Relaxed structures: R-3m BaSiF6(10-10) on Fddd InOF(011)

1 cell of BaSiF6(10-10) on 1 of InOF(011), with [0001] along [01-1]; the film is strained by −1.2% and −4.7% in the plane and +2.3% along its normal. The learned potential PET-MAD placed the film on the substrate, for up to three pairs of terminations. DFT then relaxed up to 6 Å on each side of the interface, with the rest of the substrate held and the rest of the film rigid, and the same atoms of each slab alone.

The interface (9 Ba, 78 F, 24 In, 24 O and 9 Si atoms), relaxed in r2SCAN+rVV10:
144
Lattice="6.6107 0 0 0 7.0449 0 0 0 53.76" pbc="T T F"
F 4.369 3.369 7.128
O 0.454 5.308 7.825
O 3.788 6.985 7.784
F 6.495 1.102 8.059
In 4.928 5.231 8.211
In 1.721 6.915 8.298
In 4.474 1.783 8.653
In 1.112 3.582 8.873
F 2.927 4.697 8.898
O 2.282 1.841 9.063
O 5.631 3.491 9.33
F 5.237 6.237 10.081
F 1.619 6.456 10.335
O 4.402 1.729 10.932
O 1.199 3.531 11.035
In 2.31 1.734 11.399
In 5.63 3.465 11.463
F 0.316 1.062 11.769
F 3.765 4.471 11.753
In 5.092 7.03 12.049
In 1.816 5.255 12.113
O 2.958 0 12.495
O 6.263 5.284 12.495
F 2.385 2.642 13.381
F 5.69 2.642 13.381
O 5.117 0 14.268
O 1.812 5.284 14.268
In 2.972 0 14.679
In 6.277 5.284 14.679
F 1.054 0.881 15.002
F 4.359 4.403 15.002
In 5.746 1.761 15.326
In 2.441 3.522 15.326
O 3.601 1.761 15.737
O 0.296 3.522 15.737
F 3.028 6.164 16.623
F 6.333 6.164 16.623
O 5.76 1.761 17.51
O 2.455 3.522 17.51
In 3.615 1.761 17.921
In 0.31 3.522 17.921
F 1.697 0.881 18.244
F 5.002 4.403 18.244
In 6.389 0 18.568
In 3.084 5.284 18.568
O 4.244 0 18.979
O 0.939 5.284 18.979
F 0.366 2.642 19.866
F 3.671 2.642 19.866
O 6.397 0.001 20.731
O 3.081 5.277 20.752
In 0.93 5.256 21.14
In 4.257 7.042 21.156
F 2.387 0.984 21.44
F 5.599 4.453 21.489
In 0.432 1.728 21.834
In 3.717 3.491 21.798
O 1.556 3.52 22.219
O 4.918 1.748 22.25
F 1.036 6.345 22.97
F 4.213 6.234 23.113
O 3.73 3.501 23.966
O 0.438 1.776 24.084
In 1.593 3.523 24.381
In 4.879 1.716 24.458
F 6.331 4.574 24.499
F 2.893 0.989 24.851
In 4.333 5.277 24.998
In 0.998 6.904 25.006
O 2.235 5.258 25.392
O 5.494 6.946 25.529
F 5.157 2.92 26.182
F 0.941 1.181 26.832
F 2.859 2.417 27.519
F 2.924 0.048 27.591
Si 1.951 1.238 28.244
Ba 5.192 1.271 28.216
F 0.934 0.048 28.905
F 0.906 2.426 28.859
F 3.162 4.739 29.009
F 2.873 1.286 29.648
F 5.17 3.575 29.625
F 5.166 5.931 29.569
Si 4.183 4.767 30.316
Ba 0.901 4.758 30.375
F 3.234 5.976 31.031
F 5.403 1.237 31.08
F 3.235 3.59 31.087
F 0.753 2.421 31.75
F 5.198 4.797 31.676
F 0.756 0.05 31.762
Ba 3.082 1.242 32.457
Si 6.385 1.238 32.452
F 5.401 0.065 33.156
F 5.404 2.418 33.151
F 0.99 4.761 33.182
F 0.763 1.241 33.828
F 2.959 3.583 33.861
F 2.963 5.936 33.856
Si 1.978 4.762 34.558
Ba 5.284 4.763 34.558
F 3.194 1.238 35.287
F 0.993 3.588 35.262
F 0.997 5.941 35.257
F 2.967 4.763 35.934
F 5.163 0.06 35.966
F 5.166 2.414 35.962
Ba 0.877 1.24 36.664
Si 4.181 1.24 36.664
F 3.197 0.065 37.367
F 3.2 2.418 37.363
F 5.397 4.761 37.393
F 5.17 1.241 38.04
F 0.755 3.583 38.072
F 0.759 5.936 38.067
Ba 3.08 4.763 38.77
Si 6.385 4.762 38.77
F 0.99 1.238 39.499
F 5.401 3.588 39.473
F 5.404 5.941 39.468
F 0.763 4.763 40.146
F 2.959 0.06 40.178
F 2.963 2.414 40.173
Si 1.978 1.239 40.871
Ba 5.29 1.242 40.897
F 1.002 0.057 41.578
F 1.004 2.426 41.573
F 3.128 4.76 41.68
F 2.967 1.241 42.248
F 5.098 3.565 42.289
F 5.098 5.955 42.282
Ba 0.816 4.764 42.998
Si 4.154 4.762 43.026
F 3.168 5.942 43.749
F 5.477 1.238 43.787
F 3.167 3.587 43.757
F 5.168 4.768 44.335
F 0.797 0.03 44.504
F 0.798 2.445 44.5
Ba 3.147 1.242 45.042
Si 6.417 1.24 45.232
F 5.42 0.069 45.885
F 5.425 2.417 45.879
F 0.866 1.242 46.532

The slab of Fddd InOF(011) alone (24 F, 24 In and 24 O atoms), relaxed in r2SCAN+rVV10:
72
Lattice="6.6107 0 0 0 7.0449 0 0 0 32" pbc="T T F"
F 4.369 3.369 6.507
O 0.454 5.308 7.204
O 3.788 6.985 7.162
F 6.495 1.102 7.438
In 4.928 5.231 7.589
In 1.721 6.915 7.677
In 4.474 1.783 8.032
In 1.112 3.582 8.252
F 2.927 4.697 8.277
O 2.282 1.841 8.441
O 5.631 3.491 8.709
F 5.237 6.237 9.459
F 1.619 6.456 9.713
O 4.402 1.729 10.311
O 1.199 3.531 10.414
In 2.31 1.734 10.777
In 5.63 3.465 10.841
F 0.316 1.062 11.148
F 3.765 4.471 11.132
In 5.092 7.03 11.427
In 1.816 5.255 11.492
O 2.958 0 11.873
O 6.263 5.284 11.873
F 2.385 2.642 12.76
F 5.69 2.642 12.76
O 5.117 0 13.646
O 1.812 5.284 13.646
In 2.972 0 14.057
In 6.277 5.284 14.057
F 1.054 0.881 14.381
F 4.359 4.403 14.381
In 5.746 1.761 14.704
In 2.441 3.522 14.704
O 3.601 1.761 15.116
O 0.296 3.522 15.116
F 3.028 6.164 16.002
F 6.333 6.164 16.002
O 5.76 1.761 16.888
O 2.455 3.522 16.888
In 3.615 1.761 17.3
In 0.31 3.522 17.3
F 1.697 0.881 17.623
F 5.002 4.403 17.623
In 6.389 0 17.946
In 3.084 5.284 17.946
O 4.244 0 18.358
O 0.939 5.284 18.358
F 0.366 2.642 19.244
F 3.671 2.642 19.244
O 6.403 0.005 20.105
O 3.073 5.277 20.134
In 0.92 5.251 20.509
In 4.267 7.018 20.569
F 2.436 1.068 20.85
F 5.568 4.491 20.863
In 0.433 1.723 21.228
In 3.712 3.457 21.162
O 1.529 3.528 21.589
O 4.952 1.724 21.683
F 1.103 6.474 22.282
F 4.096 6.247 22.544
O 3.711 3.485 23.287
O 0.454 1.841 23.57
In 1.62 3.58 23.74
F 6.409 4.688 23.694
In 4.872 1.771 23.953
In 1.013 6.912 24.323
In 4.417 5.223 24.401
F 2.855 1.103 24.557
O 2.277 5.307 24.778
O 5.553 6.974 24.828
F 4.978 3.367 25.476

The strained slab of R-3m BaSiF6(10-10) alone (9 Ba, 54 F and 9 Si atoms), relaxed in r2SCAN+rVV10:
72
Lattice="6.6107 0 0 0 7.0449 0 0 0 33.6" pbc="T T F"
F 0.891 1.224 6.97
F 2.943 0.055 7.632
F 2.943 2.405 7.613
Si 1.948 1.235 8.267
Ba 5.22 1.234 8.443
F 0.958 0.034 9.009
F 0.957 2.447 8.99
F 3.196 4.747 9.145
F 2.888 1.247 9.711
F 5.197 3.573 9.733
F 5.197 5.932 9.718
Ba 0.937 4.756 10.484
Si 4.21 4.756 10.451
F 5.402 1.23 11.216
F 3.267 3.568 11.203
F 3.267 5.956 11.186
F 5.233 4.765 11.799
F 0.753 0.044 11.897
F 0.753 2.418 11.891
Ba 3.079 1.234 12.571
Si 6.389 1.233 12.594
F 5.404 0.059 13.292
F 5.407 2.412 13.287
F 0.993 4.754 13.318
F 0.766 1.234 13.964
F 2.962 3.576 13.996
F 2.966 5.93 13.992
Si 1.981 4.756 14.694
Ba 5.287 4.756 14.694
F 3.197 1.232 15.423
F 0.997 3.581 15.397
F 1 5.934 15.393
F 5.166 0.054 16.102
F 5.17 2.408 16.097
F 2.97 4.757 16.07
Ba 0.88 1.234 16.799
Si 4.185 1.233 16.8
F 3.2 0.059 17.503
F 3.203 2.412 17.498
F 5.4 4.754 17.529
F 5.173 1.234 18.176
F 0.759 3.576 18.208
F 0.762 5.93 18.203
Ba 3.084 4.756 18.905
Si 6.388 4.756 18.906
F 0.993 1.232 19.635
F 5.404 3.581 19.609
F 5.407 5.934 19.604
F 2.962 0.054 20.314
F 2.966 2.408 20.309
F 0.766 4.757 20.281
Si 1.981 1.233 21.007
Ba 5.293 1.235 21.033
F 1.005 0.051 21.714
F 1.007 2.42 21.709
F 3.131 4.753 21.816
F 2.97 1.235 22.384
F 5.101 3.559 22.424
F 5.101 5.949 22.418
Ba 0.819 4.758 23.134
Si 4.157 4.756 23.162
F 5.48 1.231 23.923
F 3.171 3.581 23.893
F 3.171 5.936 23.885
F 5.172 4.761 24.471
F 0.8 0.024 24.64
F 0.802 2.438 24.635
Ba 3.15 1.235 25.177
Si 6.42 1.233 25.368
F 5.423 0.063 26.02
F 5.428 2.411 26.015
F 0.869 1.236 26.668
